Relaxed structures from a DFT study of an interstitial O2 molecule in amorphous InGaZnO4 of low density (5.24 g/cm³)

They can include metastable forms and reference structures, such as a clean host or a free molecule. Learned potentials proposed many of the starting structures, and made any amorphous part.

A periodic cell (Ga24In24O98Zn24, net moment 2 μB), relaxed in r2SCAN:
170
Lattice="13.4327 0 0 0 13.4327 0 0 0 13.4327" pbc="T T T"
O 3.042 0.277 0.08
O 3.831 6.233 0.145
O 1.696 2.796 0.367
Zn 7.191 12.475 0.424
O 11.87 0.568 0.469
Ga 3.412 2.04 0.598
Zn 7.361 3.833 0.573
In 5.736 6.976 0.735
O 13.145 5.094 0.934
O 9.914 8.365 0.925
In 1.49 9.914 0.866
In 9.618 6.339 0.96
O 12.797 9.549 1.006
Ga 8.466 9.415 1.271
In 4.202 12.611 1.437
O 11.221 0.337 1.458
O 3.279 10.661 1.516
Ga 0.979 3.943 1.631
In 13.031 7.22 1.605
O 7.213 8.115 1.688
O 8.31 5.117 1.787
Zn 2.955 6.581 1.827
O 4.237 1.363 2.08
O 6.446 13.109 2.109
O 6.987 2.812 2.194
O 1.525 7.869 2.175
O 2.23 4.893 2.549
O 11.204 6.108 2.49
Zn 11.682 4.211 2.575
Ga 5.96 1.453 2.689
O 13.198 3.04 2.7
O 4.702 7.347 2.703
O 8.459 10.579 2.664
Ga 12.518 10.095 2.762
O 5.615 10.323 2.865
O 0.857 10.61 3.047
Ga 6.105 8.575 3.081
O 10.185 3.278 3.236
Ga 3.823 10.504 3.283
O 12.404 8.306 3.413
In 8.16 3.978 3.503
O 3.495 12.355 3.511
O 11.28 11.092 3.59
In 6.963 11.75 3.627
Zn 1.404 8.809 3.864
O 0.098 0.15 4.025
Ga 10.967 7.252 3.982
O 9.305 7.99 4.006
Zn 1.493 12.218 4.056
Ga 0.101 1.987 4.193
Zn 2.172 4.485 4.4
In 9.601 10.086 4.384
O 5.929 1.081 4.482
O 3.362 9.232 4.503
Zn 11.928 12.649 4.584
Ga 10.328 2.2 4.695
O 7.04 5.231 4.678
O 1.703 2.643 4.764
O 6.344 8.193 4.843
O 10.354 0.359 4.968
Zn 7.876 6.953 4.985
In 4.424 7.386 5.036
Zn 4.38 13.241 5.027
O 8.524 2.589 5.125
O 8.38 11.596 5.215
O 12.078 2.54 5.316
O 5.67 11.815 5.337
O 4.057 5.354 5.357
O 11.406 6.759 5.695
O 0.97 8.761 5.683
Ga 7.035 1.762 5.784
O 1.187 5.504 5.798
O 2.101 11.659 5.84
In 13.375 7.105 6.135
Zn 5.956 4.812 6.184
O 10.317 9.567 6.273
O 12.34 11.838 6.369
Zn 2.037 1.862 6.476
Ga 7.057 11.949 6.489
Ga 9.555 0.184 6.604
O 3.704 0.688 6.571
In 2.66 9.749 6.6
O 7.697 0.321 6.768
O 5.994 2.888 6.805
O 8.505 6.736 6.759
Zn 10.102 7.739 6.934
O 3.622 7.84 6.991
In 2.842 5.244 7.052
O 0.517 0.943 7.193
Ga 11.054 10.904 7.235
In 0.711 12.246 7.237
O 10.135 1.798 7.445
In 12.333 2.219 7.375
O 3.062 3.245 7.461
Ga 4.503 2.124 7.559
O 10.022 12.334 7.856
O 5.852 5.617 8.002
O 7.093 11.262 8.119
O 12.983 7.508 8.205
O 1.129 10.131 8.171
O 3.923 10.93 8.19
Zn 3.606 12.909 8.188
O 12.882 3.903 8.524
In 7.47 7.02 8.485
O 2.228 5.998 8.828
O 11.527 9.986 8.782
O 9.458 7.977 8.921
Ga 13.195 9.187 8.941
Ga 9.18 2.154 8.991
In 4.183 7.383 9.015
O 6.021 8.357 9.049
Zn 5.669 10.26 9.002
O 1.77 12.646 9.011
O 4.391 1.078 9.06
Zn 6.609 4.258 9.249
In 0.073 5.781 9.211
Zn 8.351 12.154 9.169
O 12.179 1.505 9.415
O 7.497 2.561 9.513
Zn 10.95 13.334 9.626
Zn 0.369 0.391 9.755
In 2.48 10.675 9.796
O 9.091 0.428 9.883
Ga 10.097 9.435 9.866
Ga 11.929 3.327 10.08
O 8.172 5.608 10.068
O 12.47 12.361 10.118
O 10.106 3.22 10.167
O 11.707 5.456 10.31
O 3.331 8.874 10.323
O 5.106 3.963 10.375
O 9.201 10.926 10.408
Zn 2.509 5.122 10.591
In 9.981 6.585 10.566
O 0.181 9.465 10.727
In 4.297 2.145 10.834
O 6.032 11.071 10.752
O 2.402 3.245 10.937
O 3.961 6.424 10.949
O 0.806 6.019 11.203
O 3.256 12.067 11.228
O 10.578 8.438 11.308
In 7.693 1.236 11.374
Zn 8.839 4.187 11.389
O 5.69 0.659 11.493
Ga 5.056 12.382 11.55
O 1.025 0.813 11.552
O 12.857 3.355 11.723
In 12.7 11.151 11.714
Zn 0.632 7.88 11.818
Ga 1.074 2.592 12.008
Ga 3.635 7.978 12.021
In 4.837 4.879 12.217
Ga 9.239 11.398 12.192
Ga 1.98 12.88 12.307
In 12.415 5.356 12.357
Zn 6.172 10.04 12.387
O 8.066 2.886 12.505
O 10.132 5.502 12.53
O 8.45 13.03 12.562
O 10.93 10.948 12.734
O 5.255 8.472 12.762
O 4.5 2.901 12.889
O 2.095 8.515 12.865
O 0.913 11.524 12.904
O 12.521 7.365 13.014
O 6.591 5.419 13.128
Zn 11.266 8.966 13.091
O 7.972 10.431 13.23
O 5.427 11.845 13.31

A periodic cell (Ga24In24O98Zn24, net moment 2 μB), relaxed in HSE06:
170
Lattice="13.4327 0 0 0 13.4327 0 0 0 13.4327" pbc="T T T"
O 3.022 0.26 0.114
O 3.808 6.236 0.135
O 11.604 0.727 0.379
O 1.706 2.789 0.362
Zn 7.193 12.466 0.434
Ga 3.417 2.021 0.596
Zn 7.37 3.821 0.57
In 5.707 6.986 0.729
O 13.136 5.075 0.91
O 9.892 8.335 0.916
In 1.492 9.911 0.866
In 9.649 6.317 0.954
O 12.807 9.548 0.991
Ga 8.453 9.39 1.267
O 11.016 0.385 1.356
In 4.199 12.604 1.447
O 3.267 10.666 1.528
Ga 0.959 3.924 1.603
In 13.046 7.198 1.6
O 7.195 8.104 1.68
O 8.375 5.072 1.767
Zn 2.963 6.563 1.849
O 4.262 1.347 2.063
O 6.464 13.092 2.129
O 6.992 2.801 2.197
O 1.518 7.849 2.175
O 11.222 6.093 2.493
Zn 11.661 4.183 2.558
O 2.177 4.888 2.551
Ga 5.977 1.438 2.691
O 13.194 3.033 2.697
O 4.699 7.338 2.687
Ga 12.521 10.078 2.743
O 8.463 10.548 2.66
O 5.611 10.305 2.869
O 0.854 10.594 3.038
Ga 6.086 8.553 3.07
O 10.18 3.232 3.215
Ga 3.827 10.502 3.287
O 12.413 8.291 3.388
In 8.172 3.958 3.488
O 3.496 12.35 3.513
O 11.281 11.061 3.58
In 6.972 11.711 3.619
Zn 1.409 8.808 3.858
O 0.071 0.123 3.985
Ga 10.99 7.241 3.978
O 9.337 7.984 4.014
Zn 1.487 12.207 4.039
Ga 0.064 1.946 4.177
Zn 1.947 4.47 4.37
In 9.608 10.07 4.376
O 5.926 1.105 4.483
O 3.363 9.239 4.51
Zn 11.914 12.617 4.584
Ga 10.321 2.179 4.685
O 1.655 2.618 4.746
O 7.114 5.21 4.689
O 6.357 8.195 4.827
O 10.358 0.347 4.985
Zn 7.891 6.953 4.987
Zn 4.409 13.249 5.016
O 8.534 2.576 5.119
In 4.448 7.455 5.121
O 8.379 11.56 5.195
O 12.063 2.531 5.308
O 5.696 11.825 5.323
O 4.159 5.453 5.464
O 11.43 6.767 5.695
O 0.986 8.742 5.683
Ga 7.045 1.762 5.778
O 1.189 5.523 5.808
O 2.07 11.653 5.839
Zn 6.01 4.829 6.205
In 13.377 7.121 6.16
O 10.323 9.576 6.268
Zn 2.047 1.846 6.449
O 12.345 11.823 6.377
Ga 7.081 11.945 6.472
Ga 9.57 0.201 6.624
O 3.713 0.689 6.561
In 2.631 9.774 6.609
O 7.715 0.315 6.746
O 6.007 2.879 6.8
O 8.494 6.78 6.774
Zn 10.1 7.753 6.931
In 2.855 5.218 7.033
O 3.642 7.945 7.039
O 0.493 0.945 7.112
Ga 11.055 10.901 7.24
In 0.703 12.27 7.229
In 12.341 2.229 7.363
O 3.062 3.234 7.423
O 10.147 1.803 7.464
Ga 4.511 2.13 7.534
O 10.036 12.338 7.858
O 5.924 5.612 8.034
O 7.104 11.281 8.109
O 13.013 7.518 8.217
O 1.134 10.143 8.204
O 3.93 10.969 8.195
Zn 3.604 12.942 8.197
O 12.877 3.914 8.507
In 7.483 7.026 8.51
O 2.229 5.986 8.79
O 11.524 9.982 8.784
O 9.468 7.973 8.936
Ga 9.192 2.155 9.009
In 4.178 7.427 9.034
Ga 13.197 9.2 8.964
Zn 5.69 10.274 8.991
O 1.754 12.666 8.992
O 4.386 1.117 9.051
O 6.027 8.361 9.051
In 0.076 5.783 9.206
Zn 8.38 12.144 9.165
Zn 6.646 4.277 9.303
O 12.209 1.507 9.395
O 7.52 2.562 9.538
Zn 10.962 13.354 9.643
Zn 0.364 0.371 9.803
In 2.516 10.706 9.779
O 9.098 0.431 9.892
Ga 10.104 9.428 9.879
Ga 11.954 3.323 10.067
O 8.204 5.616 10.098
O 10.14 3.21 10.171
O 12.457 12.371 10.183
O 11.716 5.463 10.303
O 3.31 8.893 10.332
O 5.125 3.982 10.41
O 9.196 10.91 10.418
Zn 2.512 5.136 10.564
In 9.996 6.584 10.567
In 4.318 2.167 10.823
O 0.114 9.451 10.757
O 6.001 11.074 10.759
O 2.421 3.257 10.932
O 3.953 6.439 10.942
O 0.804 6.028 11.18
O 3.246 12.092 11.225
O 10.56 8.426 11.319
In 7.695 1.233 11.379
Zn 8.902 4.169 11.414
O 5.693 0.665 11.469
O 1.041 0.821 11.573
Ga 5.049 12.395 11.556
O 12.886 3.366 11.701
In 12.694 11.143 11.748
Zn 0.622 7.882 11.829
Ga 1.098 2.602 11.999
Ga 3.622 7.981 12.025
In 4.815 4.881 12.237
Ga 9.231 11.388 12.198
In 12.427 5.354 12.34
Ga 1.975 12.878 12.327
Zn 6.164 10.041 12.385
O 8.086 2.87 12.505
O 10.164 5.493 12.531
O 8.439 13.02 12.556
O 10.919 10.935 12.737
O 5.24 8.473 12.76
O 4.478 2.895 12.881
O 2.088 8.524 12.866
O 0.91 11.523 12.914
O 12.52 7.346 13.029
Zn 11.254 8.948 13.101
O 6.545 5.405 13.175
O 7.965 10.424 13.236
O 5.418 11.868 13.315

A periodic cell (Ga24In24O98Zn24, charge -1, net moment 1 μB), relaxed in r2SCAN:
170
Lattice="13.4327 0 0 0 13.4327 0 0 0 13.4327" pbc="T T T"
O 3.055 0.279 0.118
O 3.711 6.325 0.125
O 10.563 2.823 0.161
O 1.729 2.808 0.418
Zn 7.19 12.4 0.446
O 11.459 3.724 0.531
Zn 7.23 3.855 0.519
Ga 3.429 2.038 0.649
In 5.65 7.021 0.733
O 0.111 5.325 0.831
O 9.896 8.354 0.943
In 1.477 9.95 0.884
In 9.649 6.326 0.986
O 12.783 9.581 0.979
Ga 8.44 9.387 1.282
O 3.266 10.687 1.535
In 4.215 12.61 1.464
In 13.053 7.273 1.576
Ga 1.074 4.03 1.672
O 8.344 5.038 1.706
O 7.176 8.108 1.694
Zn 2.917 6.613 1.875
O 4.251 1.349 2.124
O 7.013 2.769 2.129
O 6.459 13.088 2.113
O 1.53 7.955 2.187
Zn 11.644 4.114 2.52
O 11.266 6.078 2.458
O 2.377 4.887 2.603
Ga 5.986 1.435 2.691
O 4.666 7.388 2.685
Ga 12.487 10.125 2.734
O 8.444 10.561 2.669
O 13.29 3.161 2.758
O 5.595 10.338 2.881
O 0.818 10.665 3.046
Ga 6.065 8.582 3.084
O 10.163 3.28 3.301
Ga 3.801 10.521 3.301
O 12.376 8.334 3.378
In 8.154 3.949 3.464
O 3.489 12.375 3.537
O 11.257 11.114 3.593
In 6.958 11.742 3.648
Zn 1.351 8.857 3.88
O 0.081 0.201 4.014
Ga 10.993 7.218 3.96
O 9.316 7.948 3.978
Zn 1.474 12.268 4.051
Ga 0.137 2.042 4.211
In 9.598 10.057 4.377
O 5.973 1.066 4.481
Zn 2.237 4.53 4.463
O 3.318 9.259 4.508
O 7.006 5.21 4.6
Zn 11.933 12.665 4.593
Ga 10.323 2.217 4.747
O 1.743 2.671 4.795
O 6.33 8.198 4.84
Zn 7.851 6.925 4.916
O 10.361 0.374 5.001
Zn 4.388 13.268 5.046
In 4.402 7.438 5.117
O 8.52 2.604 5.153
O 4 5.393 5.248
O 8.378 11.577 5.221
O 12.085 2.561 5.324
O 5.666 11.825 5.354
O 11.416 6.756 5.686
O 0.868 8.836 5.685
Ga 7.038 1.782 5.804
O 2.074 11.721 5.844
O 1.26 5.542 5.883
Zn 5.881 4.838 6.107
In 13.399 7.098 6.154
O 10.296 9.527 6.264
O 12.332 11.836 6.378
Zn 2.099 1.911 6.503
Ga 7.061 11.962 6.495
Ga 9.561 0.19 6.63
O 3.771 0.74 6.602
In 2.583 9.814 6.583
O 8.418 6.681 6.708
O 7.704 0.329 6.779
O 5.991 2.942 6.759
Zn 10.046 7.67 6.924
O 3.525 7.983 6.988
O 0.55 0.971 7.138
In 3.007 5.302 7.109
Ga 11.045 10.866 7.215
In 0.692 12.294 7.258
In 12.363 2.221 7.361
O 10.157 1.786 7.499
O 3.1 3.285 7.511
Ga 4.56 2.193 7.614
O 5.352 5.924 7.701
O 10.036 12.314 7.846
O 7.098 11.279 8.124
O 12.94 7.547 8.201
O 1.087 10.191 8.2
O 3.935 10.995 8.201
Zn 3.644 12.965 8.2
In 7.282 6.911 8.378
O 12.864 3.925 8.482
O 2.156 6.047 8.806
O 9.442 7.888 8.85
O 11.479 9.997 8.801
In 4.162 7.436 8.976
Ga 13.157 9.216 8.951
Zn 5.671 10.278 8.996
O 1.804 12.702 9.002
O 4.426 1.13 9.101
Ga 9.24 2.066 9.08
O 6.021 8.384 9.069
In 0.016 5.815 9.194
Zn 8.41 12.108 9.156
O 12.244 1.492 9.396
O 7.521 2.336 9.552
Zn 11.041 13.28 9.613
Zn 0.428 0.418 9.799
Ga 10.037 9.327 9.826
In 2.492 10.721 9.777
O 9.204 0.328 9.945
O 8.051 5.673 9.917
Ga 12.001 3.325 10.057
O 12.563 12.359 10.161
O 10.18 3.113 10.285
Zn 7.141 4.076 10.349
O 11.671 5.402 10.329
O 3.3 8.909 10.309
O 9.147 10.827 10.397
O 5.261 4 10.475
In 9.861 6.455 10.533
Zn 2.439 5.219 10.559
O 0.094 9.448 10.746
O 6.021 11.096 10.754
In 4.383 2.195 10.873
O 3.923 6.463 10.928
O 2.529 3.364 11.026
O 0.751 6.07 11.179
O 10.42 8.335 11.297
O 3.231 12.06 11.265
In 7.684 1.116 11.366
O 5.668 0.641 11.565
O 1.134 0.885 11.551
O 12.986 3.388 11.644
Ga 5.024 12.37 11.584
Zn 0.571 7.894 11.843
In 12.697 11.128 11.757
Ga 1.177 2.655 12.04
Ga 3.575 8.001 12.01
Zn 9.577 3.693 12.058
Ga 9.21 11.341 12.159
O 7.818 2.999 12.275
In 4.657 4.907 12.262
Ga 1.98 12.905 12.343
In 12.447 5.335 12.404
Zn 6.162 10.024 12.353
O 10.095 5.532 12.514
O 8.448 12.986 12.581
O 10.896 10.901 12.708
O 5.198 8.501 12.751
O 2.041 8.593 12.834
O 4.538 2.909 12.967
O 12.434 7.375 13.003
Zn 11.182 8.918 13.023
O 0.881 11.587 12.952
O 6.44 5.433 13.158
O 7.949 10.408 13.236
O 5.415 11.816 13.331

A periodic cell (Ga24In24O98Zn24, charge -1, net moment 1 μB), relaxed in HSE06:
170
Lattice="13.4327 0 0 0 13.4327 0 0 0 13.4327" pbc="T T T"
O 3.051 0.256 0.15
O 10.621 2.745 0.153
O 1.739 2.792 0.408
O 11.484 3.65 0.512
Zn 7.202 3.842 0.499
Zn 7.188 12.385 0.472
Ga 3.44 2.02 0.64
In 5.686 7.026 0.629
O 0.094 5.313 0.821
O 9.85 8.32 0.935
In 1.504 9.941 0.913
In 9.65 6.302 0.993
O 12.817 9.582 0.998
Ga 8.405 9.358 1.307
In 4.204 12.586 1.49
Ga 1.07 4.016 1.642
In 13.067 7.263 1.578
O 3.28 10.668 1.602
O 8.329 5.021 1.678
O 7.147 8.098 1.714
Zn 2.945 6.593 1.803
O 4.277 1.331 2.103
O 7.024 2.731 2.105
O 1.54 7.916 2.175
O 6.461 13.047 2.159
Zn 11.647 4.09 2.506
O 2.412 4.855 2.521
O 11.252 6.051 2.45
O 4.672 7.303 2.453
O 8.502 10.573 2.648
Ga 6.002 1.406 2.69
O 13.304 3.161 2.75
Ga 12.542 10.089 2.765
O 5.601 10.255 2.932
Ga 5.93 8.454 3.083
O 0.865 10.628 3.072
O 10.155 3.25 3.268
In 8.154 3.918 3.424
O 12.38 8.295 3.362
Ga 3.828 10.512 3.378
O 11.31 11.09 3.605
In 6.977 11.646 3.637
O 3.508 12.37 3.561
Ga 10.994 7.198 3.942
Zn 1.495 8.806 3.875
O 0.093 0.214 4
O 9.336 7.954 3.971
Zn 1.481 12.266 4.038
Ga 0.145 2.053 4.208
Zn 2.266 4.56 4.379
In 9.64 10.051 4.358
O 5.949 1.15 4.492
O 7.04 5.168 4.589
O 3.396 9.234 4.592
Zn 11.943 12.67 4.587
Ga 10.327 2.214 4.726
O 1.746 2.706 4.784
O 6.319 8.114 4.822
Zn 7.889 6.888 4.903
O 10.372 0.38 5.013
Zn 4.439 13.294 5.034
O 8.534 2.61 5.145
O 8.391 11.529 5.204
O 12.081 2.567 5.311
O 5.711 11.854 5.337
O 3.926 5.408 5.374
O 11.414 6.754 5.668
In 4.641 7.382 5.699
O 0.878 8.828 5.651
Ga 7.055 1.799 5.803
O 1.121 5.529 5.759
O 2.043 11.743 5.856
Zn 5.868 4.776 6.063
In 13.364 7.142 6.133
O 10.334 9.55 6.25
O 12.329 11.86 6.396
Zn 2.111 1.865 6.451
Ga 7.106 11.973 6.473
Ga 9.588 0.221 6.647
O 3.781 0.737 6.598
In 2.521 9.847 6.567
O 7.731 0.339 6.748
O 8.472 6.729 6.693
O 5.993 2.938 6.783
Zn 10.087 7.705 6.917
O 0.524 0.991 7.074
In 2.705 5.175 7.06
O 3.416 8.081 7.186
Ga 11.043 10.886 7.221
In 12.363 2.246 7.349
In 0.678 12.333 7.257
O 5.51 6.225 7.426
O 10.168 1.805 7.519
O 3.067 3.237 7.53
Ga 4.551 2.183 7.608
O 10.042 12.334 7.853
O 7.121 11.308 8.108
O 12.912 7.59 8.182
O 1.074 10.216 8.229
O 3.941 11.034 8.219
Zn 3.632 12.987 8.215
In 7.366 7.011 8.363
O 12.811 3.951 8.472
O 2.006 5.975 8.754
O 11.461 10.023 8.812
O 9.447 7.914 8.862
In 4.188 7.519 9.041
Ga 13.139 9.248 8.972
Zn 5.691 10.34 8.998
O 1.778 12.722 8.992
O 4.424 1.147 9.103
Ga 9.249 2.071 9.098
O 6.048 8.435 9.066
In 13.34 5.859 9.198
Zn 8.435 12.103 9.166
O 12.268 1.492 9.377
O 7.539 2.348 9.565
Zn 11.047 13.304 9.651
In 2.515 10.743 9.765
Zn 0.418 0.402 9.854
O 8.034 5.713 9.904
Ga 10.04 9.338 9.854
O 9.203 0.339 9.96
Ga 12.011 3.309 10.053
O 10.203 3.093 10.305
O 11.623 5.414 10.342
O 12.539 12.388 10.274
O 5.27 4.006 10.444
Zn 7.159 4.09 10.364
O 3.271 8.936 10.352
O 9.144 10.83 10.428
Zn 2.362 5.239 10.52
In 9.829 6.46 10.567
O 3.882 6.457 10.836
O 0.008 9.448 10.776
O 6.015 11.136 10.764
In 4.397 2.21 10.86
O 2.549 3.4 11.041
O 0.697 6.109 11.159
O 10.377 8.325 11.315
O 3.222 12.091 11.256
In 7.684 1.114 11.374
O 5.67 0.656 11.551
O 1.162 0.901 11.57
O 13.015 3.417 11.617
Ga 5.012 12.392 11.603
In 12.695 11.128 11.831
Zn 0.544 7.92 11.869
Ga 1.196 2.671 12.035
Ga 3.548 7.961 12.033
Zn 9.61 3.654 12.085
In 4.613 4.897 12.208
Ga 9.2 11.336 12.193
O 7.837 2.989 12.268
Zn 6.162 10.036 12.34
In 12.44 5.345 12.399
Ga 1.98 12.907 12.364
O 10.103 5.505 12.533
O 8.434 12.984 12.593
O 5.218 8.482 12.659
O 10.884 10.881 12.733
O 2.027 8.612 12.841
O 4.521 2.907 12.944
O 12.414 7.369 13.031
Zn 11.149 8.9 13.048
O 0.896 11.588 12.982
O 6.399 5.395 13.101
O 7.934 10.403 13.259
O 5.401 11.835 13.343
O 3.675 6.357 13.412

A periodic cell (Ga24In24O98Zn24, charge -2), relaxed in r2SCAN:
170
Lattice="13.4327 0 0 0 13.4327 0 0 0 13.4327" pbc="T T T"
O 10.652 3.145 0.043
O 3.68 6.323 0.101
O 3.061 0.232 0.161
O 1.757 2.775 0.433
Zn 7.34 3.88 0.514
O 11.291 4.399 0.501
Zn 7.217 12.338 0.459
Ga 3.449 1.996 0.66
O 0.383 5.429 0.825
In 5.642 6.977 0.758
In 9.805 6.155 0.886
In 1.485 9.931 0.91
O 9.905 8.257 0.952
O 12.789 9.573 0.975
Ga 8.467 9.301 1.293
In 4.255 12.583 1.484
In 13.046 7.281 1.615
O 3.263 10.684 1.559
Ga 1.136 4.026 1.689
O 7.116 8.13 1.7
O 8.318 5.133 1.756
Zn 2.867 6.593 1.848
O 4.302 1.331 2.126
O 7.086 2.75 2.114
O 6.491 13.07 2.113
O 1.525 7.966 2.227
Zn 11.629 4.087 2.407
O 11.359 6.115 2.526
O 2.474 4.832 2.617
Ga 6.044 1.433 2.671
O 13.286 3.162 2.704
O 4.621 7.393 2.689
Ga 12.479 10.158 2.717
O 8.442 10.531 2.65
O 5.56 10.367 2.902
Ga 6.01 8.604 3.072
O 0.81 10.688 3.059
O 10.188 3.293 3.298
Ga 3.765 10.537 3.334
O 12.379 8.402 3.419
In 8.178 3.976 3.453
O 11.247 11.162 3.561
In 6.971 11.722 3.649
O 3.479 12.394 3.551
Zn 1.295 8.872 3.914
O 0.078 0.227 4.003
Ga 11.007 7.246 3.976
O 9.327 7.972 3.99
Zn 1.467 12.292 4.061
Ga 0.12 2.072 4.189
In 9.614 10.069 4.36
O 6.002 1.082 4.468
Zn 2.261 4.53 4.473
O 3.29 9.268 4.53
O 6.994 5.21 4.593
Zn 11.93 12.692 4.578
Ga 10.337 2.246 4.751
O 1.732 2.675 4.777
O 6.296 8.207 4.825
Zn 7.832 6.94 4.853
O 10.362 0.397 4.993
Zn 4.417 13.3 5.027
In 4.373 7.436 5.099
O 8.539 2.645 5.166
O 3.997 5.389 5.243
O 8.384 11.577 5.217
O 12.098 2.574 5.341
O 5.678 11.847 5.357
O 11.415 6.78 5.71
O 0.849 8.83 5.728
Ga 7.059 1.804 5.795
O 1.269 5.544 5.879
O 2.06 11.717 5.851
Zn 5.864 4.832 6.084
In 13.397 7.081 6.195
O 10.312 9.55 6.248
O 12.337 11.866 6.364
Zn 2.089 1.911 6.484
Ga 7.075 11.985 6.494
Ga 9.581 0.202 6.63
O 3.759 0.737 6.587
In 2.571 9.809 6.6
O 5.982 2.941 6.744
O 8.393 6.737 6.65
O 7.723 0.347 6.765
Zn 10.026 7.694 6.903
O 3.508 7.97 6.99
In 3.018 5.311 7.117
O 0.55 0.983 7.156
Ga 11.058 10.884 7.199
In 0.691 12.303 7.267
In 12.362 2.233 7.392
O 10.172 1.787 7.504
O 3.096 3.283 7.49
Ga 4.554 2.188 7.599
O 5.3 5.906 7.685
O 10.032 12.311 7.833
O 7.084 11.317 8.132
O 12.926 7.535 8.242
O 1.083 10.188 8.215
O 3.927 10.982 8.209
Zn 3.637 12.952 8.188
In 7.247 6.89 8.314
O 12.794 3.946 8.519
O 2.118 6.031 8.799
O 9.426 7.906 8.826
O 11.501 10.021 8.782
In 4.148 7.438 8.986
O 6.011 8.376 9.027
Ga 13.157 9.212 8.971
Zn 5.681 10.271 8.989
O 1.802 12.69 9.014
O 4.42 1.116 9.078
Ga 9.224 2.066 9.074
Zn 8.436 12.103 9.152
In 13.411 5.809 9.254
O 12.264 1.49 9.431
O 7.498 2.293 9.53
O 8.068 5.589 9.715
Zn 11.053 13.311 9.7
Zn 0.435 0.4 9.831
Ga 10.065 9.328 9.795
In 2.489 10.697 9.794
O 9.214 0.321 9.949
Ga 11.974 3.318 10.123
O 12.556 12.362 10.239
O 10.155 3.104 10.273
Zn 7.15 4.059 10.336
O 3.282 8.879 10.332
O 9.152 10.806 10.391
O 5.262 3.982 10.463
Zn 2.459 5.193 10.524
O 11.67 5.374 10.476
In 9.817 6.453 10.485
O 0.115 9.457 10.761
O 6.022 11.03 10.77
In 4.417 2.163 10.858
O 3.935 6.435 10.914
O 2.56 3.35 11.016
O 0.803 6.094 11.19
O 10.553 8.326 11.213
O 3.242 12.018 11.285
In 7.692 1.1 11.373
O 5.676 0.586 11.537
O 1.199 0.854 11.556
O 13.066 3.36 11.643
Ga 5.041 12.317 11.595
In 12.688 11.096 11.813
Zn 0.536 7.905 11.882
Ga 1.238 2.618 12.048
Ga 3.558 7.94 12.042
Zn 9.525 3.745 12.062
O 7.746 2.985 12.233
Ga 9.202 11.296 12.16
In 4.633 4.859 12.263
O 9.462 5.668 12.349
Zn 6.174 9.964 12.375
Ga 2.002 12.865 12.37
In 12.64 5.282 12.462
O 8.444 12.943 12.573
O 10.879 10.857 12.736
O 5.186 8.459 12.767
O 4.526 2.85 12.941
O 2.029 8.58 12.854
O 12.398 7.319 13.04
Zn 11.129 8.855 13.008
O 0.884 11.57 12.983
O 6.368 5.368 13.209
O 7.965 10.347 13.244
O 5.434 11.776 13.344
